Relaxed structures: amorphous SiO2/HfO2 with an oxide layer of 75% Pa and 25% Zr

Each slab has the added oxide between SiO2 below and HfO2 above. Learned potentials melted, quenched and relaxed it. DFT then relaxed only its middle, for up to 12 steps.

A slab (Hf24O115Pa6Si24Zr2), relaxed in r2SCAN:
171
Lattice="10.5 0 0 0 10.5 0 0 0 30" pbc="T T F"
O 6.88 1.986 5.429
O 9.453 3.037 5.418
O 0.9 5.006 5.522
O 8.8 5.603 5.643
O 7.811 8.13 5.664
O 8.746 0.333 5.802
O 3.539 5.602 5.82
O 6.226 5.941 5.922
Si 8.409 1.913 6.005
Si 9.922 4.499 6.039
O 1.839 7.519 6.033
O 4.389 0.881 6.081
O 4.967 3.49 6.128
Si 2.026 5.938 6.286
Si 7.684 6.596 6.265
O 2.057 10.131 6.333
Si 5.539 1.998 6.352
Si 4.941 5.082 6.439
O 10.185 8.838 6.351
Si 8.664 9.329 6.412
Si 1.22 8.806 6.775
Si 3.386 0.126 7.123
O 8.416 2.32 7.576
O 10.035 4.465 7.667
O 3.985 9.291 7.809
O 5.978 1.661 7.897
O 1.813 5.718 7.887
O 7.998 6.759 7.88
O 8.048 9.364 7.932
O 4.933 5.23 8.042
O 3.024 1.074 8.366
O 1.264 8.725 8.397
O 1.68 3.224 8.464
Si 0.859 4.606 8.581
O 5.887 7.891 8.591
Si 7.259 2.281 8.691
Si 7.469 8.053 8.732
Si 4.512 8.521 9.11
Si 2.757 2.353 9.264
O 6.711 3.691 9.288
Si 5.211 4.349 9.373
O 4.104 3.179 9.527
O 3.332 7.552 9.618
Si 1.901 8.312 9.792
O 7.871 1.326 9.857
O 0.57 4.943 10.157
O 7.865 8.003 10.281
O 4.783 9.648 10.259
O 2.16 9.732 10.529
O 2.138 1.849 10.666
O 5.058 5.269 10.688
O 0.988 7.406 10.727
O 10.35 0.454 10.759
Si 8.794 0.845 11.097
Si 1.397 0.511 11.227
Si 1.089 5.916 11.379
Si 7.49 8.588 11.738
O 2.612 5.486 11.768
O 8.135 10.055 11.821
Si 4.185 5.17 12.064
O 5.393 1.377 12.23
O 8.908 2.018 12.164
O 5.94 8.643 12.225
Pa 4.191 10.147 12.249
O 2.009 0.315 12.705
O 4.324 3.698 12.715
O 0.222 6.126 12.742
O 7.971 7.564 12.887
O 3.292 8.331 12.901
O 4.887 6.178 13.108
O 8.534 4.606 13.292
Si 5.187 2.514 13.386
Zr 8.939 2.802 13.921
Hf 9.059 6.286 13.936
O 6.591 2.999 14.096
O 10.118 8.693 14.214
O 0.355 3.401 14.342
Pa 5.737 7.631 14.335
Pa 1.92 8.057 14.446
O 5.123 9.715 14.354
O 4.352 1.793 14.571
O 2.018 5.743 14.832
O 8.928 0.721 14.924
O 7.064 6.123 14.996
Si 0.955 4.575 15.249
Si 9.204 9.608 15.165
O 2.632 9.955 15.421
O 3.885 7.355 15.511
O 7.781 8.835 15.509
O 10.102 5.523 15.697
Zr 4.549 0.439 16.027
O 8.456 3.017 16.031
O 4.511 4.477 15.991
Pa 6.468 3.998 16.156
O 1.185 8.05 16.242
O 1.765 4.071 16.578
O 9.815 9.838 16.714
Hf 9.123 1.384 17.021
O 6.044 1.783 16.951
O 0.533 1.515 17.086
Pa 3.171 5.798 17.055
O 5.58 9.312 17.155
Hf 1.585 9.972 17.152
O 3.163 1.132 17.301
O 7.739 5.22 17.338
Hf 7.636 8.863 17.601
Hf 9.778 5.767 17.774
O 5.125 6.333 17.774
O 9.062 7.556 17.929
O 2.852 8.715 18.026
O 7.864 0.212 18.245
O 1.191 6.421 18.259
O 0.12 3.961 18.5
Pa 1.825 2.498 18.574
O 5.971 3.768 18.656
O 3.257 4.212 18.769
Hf 4.633 8.287 18.755
Hf 6.698 1.83 18.925
O 8.513 2.52 18.985
O 1.619 0.339 19.08
Hf 6.798 5.828 19.108
O 6.689 7.871 19.155
O 8.672 5.423 19.666
O 3.514 6.808 19.732
Hf 1.668 7.053 20.122
O 4.536 9.74 20.068
O 3.262 2.046 20.261
Hf 4.574 3.713 20.275
Hf 9.752 3.787 20.296
O 0.604 2.342 20.585
Hf 2.849 0.04 20.655
O 5.864 2.137 20.691
O 5.765 5.324 20.738
O 0.684 5.405 20.786
O 1.497 8.95 20.801
O 4.473 0.269 22.402
O 9.722 0.267 22.399
O 4.472 3.767 22.403
O 9.721 3.762 22.394
O 4.472 7.267 22.402
O 9.72 7.265 22.395
O 1.752 0.266 22.593
O 7.002 0.271 22.597
O 1.752 3.768 22.59
O 7.001 3.769 22.596
O 1.751 7.266 22.594
O 7.001 7.27 22.602
Hf 0.637 2.016 22.875
Hf 5.886 2.019 22.886
Hf 0.639 5.515 22.877
Hf 5.889 5.519 22.887
Hf 0.639 9.016 22.878
Hf 5.89 9.02 22.885
Hf 3.225 0.266 23.985
Hf 8.476 0.269 23.985
Hf 3.223 3.766 23.985
Hf 8.477 3.766 23.983
Hf 3.225 7.265 23.986
Hf 8.479 7.267 23.986
O 2.08 2.019 24.401
O 4.522 2.016 24.362
O 7.331 2.02 24.41
O 9.774 2.017 24.355
O 2.08 5.516 24.407
O 4.523 5.518 24.361
O 7.333 5.517 24.412
O 9.775 5.514 24.351
O 2.08 9.017 24.408
O 4.523 9.016 24.358
O 7.333 9.023 24.412
O 9.775 9.012 24.354

A slab (Hf24O115Pa6Si24Zr2), relaxed in r2SCAN:
171
Lattice="10.5 0 0 0 10.5 0 0 0 30" pbc="T T F"
O 8.882 0.385 5.178
O 0.942 1.291 5.272
O 3.593 0.827 5.405
O 0.524 9.231 5.401
O 6.196 0.616 5.49
O 0.556 6.672 5.633
Si 10.387 0.167 5.758
O 2.601 3.229 5.913
Si 7.65 1.052 6.024
Si 2.325 1.642 6.014
O 7.774 2.646 5.971
O 9.667 4.363 6.129
O 2.803 8.039 6.137
O 5.389 7.23 6.32
Si 1.197 8.036 6.253
Si 4.857 0.524 6.389
O 7.023 5.058 6.394
O 4.294 5.002 6.725
Si 0.125 5.529 6.699
Si 8.195 3.984 6.75
Si 5.708 5.776 6.982
Si 4.173 8.086 6.998
Si 2.924 4.26 7.129
O 4.696 9.592 7.09
O 10.269 0.291 7.369
O 1.544 5.079 7.359
O 7.701 0.554 7.576
O 2.305 1.253 7.617
O 4.858 1.587 7.647
O 9.619 6.216 7.793
O 0.794 8.129 7.851
O 8.339 3.732 8.347
O 8.791 8.791 8.273
Si 8.999 10.402 8.278
Si 3.509 1.893 8.524
O 3.242 3.494 8.534
O 3.883 7.493 8.492
Si 9.894 7.629 8.529
O 5.988 5.991 8.569
Si 5.002 6.886 9.516
O 9.361 0.39 9.765
O 5.824 8.228 9.94
Si 8.412 3.805 9.966
O 3.501 1.441 10.062
O 10.195 7.423 10.084
O 9.982 4.06 10.386
O 7.908 2.385 10.596
O 7.548 4.891 10.791
O 4.432 6.087 10.781
O 7.096 10.361 10.842
Si 8.349 0.884 10.93
Si 6.685 8.838 11.122
O 1.633 5.314 11.417
O 7.933 7.827 11.401
Si 9.495 7.471 11.499
Si 3.066 1.29 11.619
Si 0.196 4.702 11.688
O 1.516 0.795 11.75
O 4.018 0.101 12.164
O 9.667 5.975 12.203
O 9.078 0.757 12.366
Zr 3.176 6.132 12.377
O 3.199 8.102 12.368
O 10.203 8.494 12.53
O 5.831 8.805 12.498
O 3.249 2.555 12.613
O 0.203 3.603 12.89
O 5.748 3.683 12.929
Pa 7.147 5.075 12.93
Si 4.256 9.199 12.85
Pa 0.339 0.104 13.345
O 5.596 6.371 13.429
O 1.237 6.589 13.973
O 3.347 5.16 14.134
O 8.063 6.927 14.14
O 8.549 3.966 14.241
O 1.917 9.936 14.348
O 5.332 1.216 14.393
Si 10.049 3.42 14.38
Zr 10.013 7.434 14.408
Pa 4.274 3.081 14.48
O 4.487 9.082 14.468
Hf 6.293 7.855 14.667
O 10.277 1.836 14.895
O 7.171 9.679 14.953
O 9.899 9.347 15.073
Si 6.219 0.394 15.442
O 0.522 4.09 15.503
O 2.861 1.494 15.648
O 5.812 3.803 15.719
Hf 2.079 5.954 15.737
O 2.815 7.782 16.034
Hf 3.186 9.713 16.007
O 7.262 1.444 16.101
O 10.482 6.614 16.235
O 2.912 4.082 16.301
O 6.239 7.046 16.384
Hf 1.402 2.444 16.509
O 5.188 10.284 16.61
Pa 9.085 0.154 16.87
O 0.674 0.647 17.244
Pa 6.515 3.087 17.67
Si 10.163 7.124 17.728
O 4.544 2.654 17.845
O 7.506 9.935 17.857
O 8.726 1.924 17.972
O 2.263 5.972 18.019
O 8.652 7.674 18.008
O 0.67 8.39 17.971
O 7.918 4.75 18.162
Hf 6.672 6.536 18.239
O 3.283 9.937 18.165
Hf 3.458 4.345 18.261
O 1.686 3.092 18.396
O 5.326 5.073 18.429
Hf 5.484 9.994 18.694
O 10.281 5.942 18.819
O 5.764 8.101 19.009
O 6.309 1.309 19.068
Pa 1.529 9.754 19.477
O 9.719 10.261 19.452
Hf 8.244 1.267 19.877
Hf 8.894 4.621 20.036
Hf 1.499 6.365 19.997
Hf 8.731 8.431 20.038
O 9.827 2.657 20.139
O 2.743 8.096 20.13
O 2.854 4.629 20.217
O 7.665 6.492 20.237
O 2.255 1.16 20.306
O 7.331 3.185 20.298
Hf 1.243 3.036 20.354
O 7.289 9.904 20.402
O 0.143 8.024 20.497
O 0.348 4.839 20.845
O 4.758 9.998 21.216
O 4.734 2.931 21.509
O 4.804 6.445 21.481
Hf 3.713 1.18 22.027
O 8.167 1.236 21.971
O 8.203 4.752 21.994
Hf 3.745 8.198 22.022
O 8.179 8.221 22.001
O 2.321 2.95 22.12
Hf 3.841 4.717 22.102
O 2.332 6.46 22.057
O 2.36 9.887 22.099
Hf 6.693 2.96 22.343
Hf 6.693 6.463 22.342
Hf 6.693 9.961 22.346
O 5.803 1.211 22.968
O 10.278 2.951 22.999
O 5.805 4.711 22.96
O 10.277 6.457 23.002
O 5.802 8.211 22.969
O 10.277 9.955 23.01
Hf 9.215 1.209 23.715
Hf 9.217 4.709 23.702
Hf 9.215 8.209 23.711
O 2.856 1.207 23.888
Hf 1.529 2.956 23.935
O 2.857 4.711 23.887
Hf 1.53 6.458 23.937
O 2.859 8.209 23.899
Hf 1.53 9.955 23.941
O 8.001 2.959 24.062
O 7.999 6.453 24.058
O 7.998 9.955 24.068
O 0.49 1.209 24.784
O 0.49 4.704 24.775
O 0.489 8.204 24.782

A slab (Hf24O115Pa6Si24Zr2), relaxed in r2SCAN:
171
Lattice="10.5 0 0 0 10.5 0 0 0 30" pbc="T T F"
O 8.595 2.858 5.413
O 0.786 3.398 5.589
O 10.207 0.818 5.677
O 5.875 2.416 5.734
O 2.65 5.409 5.751
O 3.262 2.797 5.888
Si 10.053 2.413 6.015
O 3.583 8.041 5.961
O 1.741 9.798 5.953
O 4.184 0.282 6.173
Si 7.246 3.088 6.314
Si 2.167 3.931 6.292
Si 4.482 1.883 6.418
O 9.866 8.601 6.371
O 5.073 6.066 6.525
Si 3.209 9.513 6.549
Si 0.245 10.005 6.487
O 7.181 4.684 6.597
Si 3.532 6.531 6.565
O 7.477 7.368 6.563
Si 6.567 6.095 7.1
Si 8.673 8.107 7.395
O 10.048 2.59 7.625
O 7.49 2.323 7.723
O 2.063 4.099 7.927
O 4.572 2.184 8.007
O 2.935 6.519 8.086
O 0.291 10.341 8.077
O 3.147 9.309 8.151
O 8.343 9.506 8.19
Si 8.811 2.454 8.645
O 6.499 6.269 8.721
O 8.938 7.068 8.664
Si 2.335 5.307 8.997
Si 9.527 10.202 9.087
O 8.608 3.754 9.518
O 8.998 1.157 9.558
Si 4.421 1.962 9.598
Si 7.734 6.734 9.69
Si 3.701 9.431 9.66
O 4.14 0.442 9.878
O 5.045 8.594 9.944
O 3.596 5.14 10.012
O 1.032 5.556 9.979
O 5.773 2.476 10.346
O 3.215 2.704 10.431
O 7.491 8.121 10.41
O 9.981 9.507 10.475
O 2.636 9.033 10.818
O 8.112 5.729 10.898
Si 8.562 4.196 11.045
Si 6.228 8.879 11.021
Si 3.433 4.106 11.234
O 6.671 10.373 11.374
Si 0.733 5.13 11.546
O 10.07 3.959 11.617
Si 5.944 2.926 11.899
O 7.515 3.384 11.988
O 2.136 4.54 12.091
Si 9.979 9.807 12.072
O 4.755 4.017 12.177
O 9.712 0.917 12.415
O 5.863 8.089 12.399
Si 2.492 9.346 12.409
O 0.117 6.221 12.565
O 0.874 9.259 12.681
O 3.161 0.247 12.842
O 8.735 9.186 12.916
Zr 7.638 0.558 13.044
O 5.808 1.812 13.058
O 3.055 8.182 13.399
O 8.125 6.394 13.764
O 1.97 2.567 13.894
Si 9.691 6.013 13.931
Zr 6.847 7.889 14.027
Hf 10.498 2.145 14.177
Pa 3.723 1.666 14.427
O 9.797 4.447 14.461
O 6.875 9.909 14.519
O 0.664 0.361 14.685
O 8.467 1.599 14.652
Si 3.688 8.2 14.916
O 10.229 7.132 14.997
O 5.141 7.504 15.009
O 4.666 3.462 15.262
O 3.746 9.788 15.363
Pa 0.495 9.041 15.586
O 2.526 7.542 15.887
O 5.398 1.192 16.062
O 0.161 2.483 16.172
O 9.125 9.63 16.281
Pa 7.459 0.53 16.471
O 2.989 1.76 16.56
Pa 9.213 4.21 16.776
O 0.72 5.29 16.832
O 7.476 5.39 16.803
O 7.424 2.702 16.948
O 1.593 9.953 17.11
Pa 5.27 3.397 17.219
O 4.015 5.342 17.199
Hf 4.027 0.001 17.307
O 6.029 9.567 17.399
Pa 2.278 6.139 17.709
Hf 1.258 2.09 17.881
O 10.122 3.163 18.491
O 3.513 8.71 18.503
O 2.265 3.829 18.628
O 7.952 0.391 18.656
O 5.093 1.251 18.657
O 9.191 5.334 18.652
O 0.729 7.714 18.732
O 8.282 7.804 18.725
Hf 7.235 5.985 18.842
O 0.178 0.67 18.946
O 2.667 0.817 18.919
O 5.996 4.324 18.875
Hf 6.916 9.195 19.247
Hf 1.506 9.572 19.2
O 5.82 7.343 19.538
O 3.175 6.107 20.06
Hf 9.194 0.656 20.301
Hf 9.596 4.147 20.319
Hf 9.656 7.521 20.269
Hf 4.069 7.925 20.317
Hf 4.089 0.771 20.356
O 8.517 2.509 20.642
Hf 2.591 4.138 20.575
O 8.169 5.937 20.687
O 5.494 9.67 20.705
O 3.817 2.673 20.754
O 0.859 3.002 20.841
O 0.433 5.903 20.828
O 0.244 9.391 20.792
O 8.248 9.405 20.756
O 2.889 9.553 20.789
O 4.528 0.814 22.46
O 9.778 0.82 22.454
O 4.524 4.318 22.457
O 9.773 4.319 22.455
O 4.527 7.818 22.46
O 9.776 7.811 22.457
O 7.056 0.814 22.647
O 7.051 4.314 22.648
O 7.053 7.815 22.648
O 1.804 0.813 22.656
O 1.802 4.314 22.66
O 1.804 7.808 22.659
Hf 0.689 2.563 22.942
Hf 5.938 2.563 22.939
Hf 0.687 6.061 22.947
Hf 5.937 6.064 22.937
Hf 0.691 9.561 22.941
Hf 5.937 9.564 22.942
Hf 3.275 0.811 24.045
Hf 8.525 0.814 24.037
Hf 3.276 4.312 24.046
Hf 8.522 4.313 24.039
Hf 3.275 7.81 24.047
Hf 8.522 7.813 24.04
O 4.568 2.563 24.411
O 9.816 2.566 24.41
O 4.571 6.064 24.414
O 9.817 6.063 24.419
O 4.569 9.566 24.417
O 9.817 9.567 24.408
O 2.126 2.562 24.472
O 7.375 2.564 24.465
O 2.128 6.061 24.478
O 7.375 6.064 24.463
O 2.126 9.56 24.47
O 7.376 9.564 24.465

A slab (Hf24O115Pa6Si24Zr2), relaxed in r2SCAN:
171
Lattice="10.5 0 0 0 10.5 0 0 0 30" pbc="T T F"
O 2.804 2.815 5.515
O 8.186 3.61 5.496
O 4.209 0.537 5.726
O 5.684 2.677 5.662
O 0.268 4.088 5.836
O 9.304 6.249 5.753
O 7.726 0.898 5.88
O 0.856 7.983 5.937
Si 4.201 2.12 6.088
Si 7.235 2.443 6.17
Si 9.264 4.665 6.169
O 3.549 8.567 6.245
O 8.827 8.846 6.179
O 6.186 9.282 6.158
Si 1.425 3.113 6.406
Si 9.853 7.605 6.489
Si 4.667 9.713 6.546
Si 7.643 9.903 6.571
O 0.707 1.694 6.8
Si 2.077 8.446 6.921
O 1.689 9.894 7.526
O 4.124 2.274 7.694
O 8.797 4.752 7.724
O 7.365 2.613 7.793
O 1.978 3.761 7.792
Si 0.971 0.713 8.083
O 10.065 7.369 8.115
O 4.688 10.034 8.135
O 2.145 7.383 8.154
O 7.71 10.076 8.182
Si 2.926 2.761 8.661
Si 7.881 3.848 8.71
O 10.11 0.345 8.846
O 6.436 4.581 9.021
O 1.993 1.491 9.09
Si 0.854 7.152 9.118
Si 8.659 10.425 9.438
Si 4.757 9.695 9.719
O 3.737 3.66 9.751
O 0.911 5.664 9.813
O 4.835 8.078 9.989
O 8.645 3.579 10.085
Si 5.29 4.107 10.079
O 6.151 10.356 10.174
O 0.891 8.222 10.332
O 8.718 9.077 10.302
O 8.153 1.128 10.448
O 5.87 2.642 10.592
O 3.729 0.009 10.699
Si 6.605 1.21 10.93
O 5.125 5.485 10.957
Si 5.387 7.089 11.179
Si 0.861 5.192 11.378
O 6.982 7.368 11.413
Si 8.905 3.683 11.689
Si 8.242 8.36 11.659
O 1.566 3.769 11.779
O 9.827 4.996 11.836
Si 0.608 7.856 11.892
O 9.551 7.551 12.139
O 1.411 6.472 12.226
O 9.844 2.462 12.26
Zr 4.074 0.988 12.43
O 6.032 0.992 12.438
O 4.589 7.526 12.523
O 7.592 3.854 12.598
O 1.626 1.192 12.72
Si 0.859 2.669 12.797
O 1.044 9.075 12.816
O 7.985 9.49 12.778
O 3.791 2.84 13.217
O 3.353 10.044 13.633
Si 1.725 10.272 13.6
O 0.938 3.201 14.328
O 5.275 5.483 14.272
O 5.942 9.239 14.324
Si 7.495 9.753 14.294
Zr 7.1 4.606 14.394
O 8.126 6.293 14.406
Pa 4.587 7.705 14.606
O 7.676 0.769 14.756
O 2.775 6.517 14.902
Pa 3.691 3.78 15.044
O 1.237 10.393 15.097
O 5.849 3.091 15.278
O 8.33 8.869 15.372
O 8.608 3.311 15.524
O 3.446 1.843 15.9
Hf 7.15 1.976 16.193
Hf 0.037 3.502 16.166
O 10.246 5.55 16.251
Pa 8.562 7.004 16.279
O 3.444 8.859 16.4
O 1.916 4.363 16.541
O 5.872 7.702 16.499
Hf 2.455 0.291 16.611
O 4.337 5.026 16.666
Pa 1.771 6.515 16.745
O 7.153 5.377 16.755
O 0.274 8.078 16.781
O 0.922 1.786 16.947
O 6.114 0.606 17.219
O 6.868 2.997 18.139
Pa 5.074 8.649 18.187
O 9.617 3.082 18.284
Pa 5.587 5.031 18.271
O 3.859 0.107 18.429
O 3.657 6.842 18.384
O 8.912 7.233 18.446
O 1.391 10.145 18.385
O 9.327 10.331 18.594
O 4.311 3.169 18.66
O 1.09 6.754 18.732
Hf 0.162 1.395 18.756
Hf 0.056 8.533 18.834
Hf 5.514 1.491 18.936
O 6.307 7.094 19.14
O 6.384 9.858 19.456
Hf 8.306 3.319 19.883
O 1.729 1.702 19.966
O 6.949 4.845 19.951
O 1.741 4.841 20.133
Hf 2.617 6.662 20.148
Hf 2.734 10.263 20.139
Hf 2.974 3.371 20.18
Hf 8.062 6.616 20.154
Hf 8.102 10.428 20.193
O 7.033 1.695 20.277
O 1.483 8.587 20.369
O 4.066 8.65 20.398
O 4.217 5.133 20.541
O 4.204 1.441 20.635
O 9.505 1.586 20.552
O 9.319 5.073 20.563
O 9.146 8.546 20.569
O 2.999 3.31 22.228
O 8.25 3.318 22.231
O 3.004 6.816 22.227
O 8.252 6.815 22.232
O 3.002 10.321 22.231
O 8.253 10.315 22.232
O 0.277 3.316 22.427
O 5.528 3.313 22.425
O 0.28 6.814 22.421
O 5.53 6.816 22.428
O 0.279 10.315 22.429
O 5.532 10.316 22.422
Hf 4.413 1.564 22.715
Hf 9.665 1.565 22.715
Hf 4.417 5.064 22.711
Hf 9.664 5.065 22.715
Hf 4.418 8.566 22.713
Hf 9.666 8.564 22.716
Hf 1.751 3.313 23.814
Hf 6.998 3.314 23.815
Hf 1.752 6.813 23.81
Hf 7.002 6.814 23.818
Hf 1.752 10.315 23.817
Hf 7.001 10.315 23.815
O 0.603 1.565 24.243
O 3.044 1.566 24.191
O 5.852 1.564 24.241
O 8.293 1.567 24.186
O 0.605 5.067 24.24
O 3.046 5.064 24.181
O 5.853 5.064 24.24
O 8.295 5.066 24.19
O 0.605 8.562 24.241
O 3.046 8.566 24.183
O 5.854 8.568 24.243
O 8.296 8.565 24.188

A slab (Hf24O115Pa6Si24Zr2), relaxed in r2SCAN:
171
Lattice="10.5 0 0 0 10.5 0 0 0 29" pbc="T T F"
O 7.322 1.73 5.084
O 6.641 9.567 5.164
O 9.236 10.458 5.192
O 7.495 7.1 5.35
O 0.609 8.67 5.309
O 7.77 4.581 5.402
Si 7.697 0.242 5.636
O 1.306 0.767 5.552
O 10.034 6.24 5.615
O 2.22 6.694 5.809
O 4.83 7.526 5.751
Si 0.179 10.134 5.847
Si 6.352 8.117 5.896
O 3.028 2.708 6.023
Si 7.357 3.101 5.99
Si 8.454 5.959 5.992
O 4.219 4.967 6.112
Si 0.727 7.261 6.109
Si 3.73 6.478 6.376
O 5.844 3.1 6.608
Si 1.938 1.7 6.724
Si 4.263 3.494 6.779
O 8.655 2.882 6.919
O 7.672 0.173 7.27
O 0.671 2.4 7.525
O 6.643 8.289 7.478
O 0.143 10.117 7.477
O 8.443 6.073 7.625
O 0.541 7.594 7.71
O 2.887 0.908 7.811
O 3.634 6.554 7.973
Si 9.725 2.888 8.106
Si 7.491 9.409 8.279
O 3.903 3.24 8.371
Si 0.024 8.908 8.558
O 10.012 4.357 8.741
O 8.898 8.811 8.806
Si 3.494 1.804 9.047
Si 9.05 5.634 9.087
O 9.178 1.8 9.204
Si 4.134 7.054 9.434
O 5.575 6.325 9.534
O 6.67 9.892 9.534
O 4.315 8.675 9.634
O 4.571 0.855 9.784
O 0.681 9.105 9.98
O 7.839 5.076 10.079
O 9.758 6.681 10.114
O 2.503 2.34 10.176
Si 5.211 9.927 10.19
O 3.156 6.548 10.648
Si 9.305 1.248 10.73
Si 6.517 5.809 10.722
O 0.387 1.177 11.053
O 8.83 10.267 11.235
Si 1.51 2.254 11.407
O 5.756 4.722 11.628
O 6.939 7.139 11.59
Pa 9.968 8.362 11.577
O 8.605 2.373 11.668
O 0.785 3.707 11.651
O 5.581 9.849 11.774
Si 2.813 7.077 12.156
O 1.411 7.878 12.152
Pa 9.468 4.109 12.554
O 2.224 1.752 12.739
O 4.079 7.961 12.65
O 9.872 6.39 13.081
Pa 6.051 8.34 13.166
O 2.685 5.939 13.323
O 0.008 9.917 13.356
Hf 5.753 4.221 13.516
O 7.854 4.599 13.55
O 8.364 8.509 13.466
O 6.452 2.314 13.761
O 3.938 3.43 13.88
Si 3.055 2.092 14.058
O 9.956 2.55 14.061
O 5.833 6.31 14.064
O 4.145 0.845 14.162
Pa 9.052 0.199 14.309
O 6.685 10.333 14.441
Si 5.697 1.125 14.519
O 0.925 4.739 14.837
Si 2.115 5.857 14.845
Pa 9.469 6.921 15.027
O 2.025 2.21 15.33
O 1.318 7.234 15.316
O 4.615 8.189 15.609
O 5.807 4.357 15.719
Hf 0.294 3.097 15.821
O 9.524 8.931 15.813
O 3.28 5.622 15.987
O 7.43 7.561 16.013
O 9.293 1.311 16.124
O 5.547 1.62 16.109
O 9.141 5.034 16.088
Hf 5.64 6.464 16.087
O 2.571 10.446 16.503
Si 5.788 3.098 16.685
Pa 3.039 8.489 16.946
O 7.128 3.096 17.635
O 1.712 3.688 17.567
Hf 8.363 8.605 17.598
O 6.76 5.894 17.716
O 7.248 10.281 17.709
O 4.563 3.175 17.809
Zr 3.404 1.093 17.915
O 9.755 3.126 17.886
O 4.477 6.779 17.885
O 4.612 9.996 17.911
O 9.448 6.79 18.022
Hf 8.498 4.911 18.067
O 1.872 6.781 18.085
O 9.748 10.086 18.148
Zr 8.593 1.307 18.179
Hf 3.064 5.103 18.162
O 2.223 9.366 18.762
O 1.814 1.469 19.116
O 7.162 8.232 19.224
Hf 0.722 3.214 19.372
Hf 5.929 10.021 19.411
Hf 0.462 6.582 19.466
Hf 5.863 6.611 19.466
Hf 0.648 10.202 19.541
O 7.128 1.43 19.645
Hf 5.974 3.137 19.563
O 4.569 1.323 19.829
O 7.177 4.727 19.779
O 1.846 4.896 19.786
O 4.55 4.879 19.82
O 9.818 4.88 19.801
O 9.896 1.468 19.92
O 4.78 8.348 20.031
O 10.228 8.379 20.023
O 0.56 3.117 21.598
O 5.808 3.122 21.591
O 0.561 6.623 21.597
O 5.809 6.618 21.589
O 0.561 10.119 21.601
O 5.81 10.119 21.591
O 3.279 3.12 21.783
O 8.534 3.121 21.791
O 3.283 6.62 21.791
O 8.532 6.623 21.785
O 3.282 10.123 21.784
O 8.535 10.12 21.791
Hf 4.399 1.372 22.07
Hf 9.65 1.371 22.083
Hf 4.396 4.869 22.073
Hf 9.646 4.873 22.076
Hf 4.399 8.372 22.07
Hf 9.651 8.37 22.082
Hf 1.812 3.118 23.181
Hf 7.06 3.12 23.177
Hf 1.812 6.62 23.181
Hf 7.059 6.619 23.176
Hf 1.817 10.119 23.182
Hf 7.062 10.118 23.177
O 5.766 1.373 23.544
O 0.515 4.874 23.549
O 5.762 4.871 23.548
O 5.767 8.371 23.545
O 0.518 1.371 23.558
O 2.962 1.37 23.6
O 8.207 1.37 23.604
O 2.957 4.866 23.601
O 8.205 4.872 23.6
O 0.52 8.369 23.556
O 2.963 8.373 23.6
O 8.209 8.368 23.604
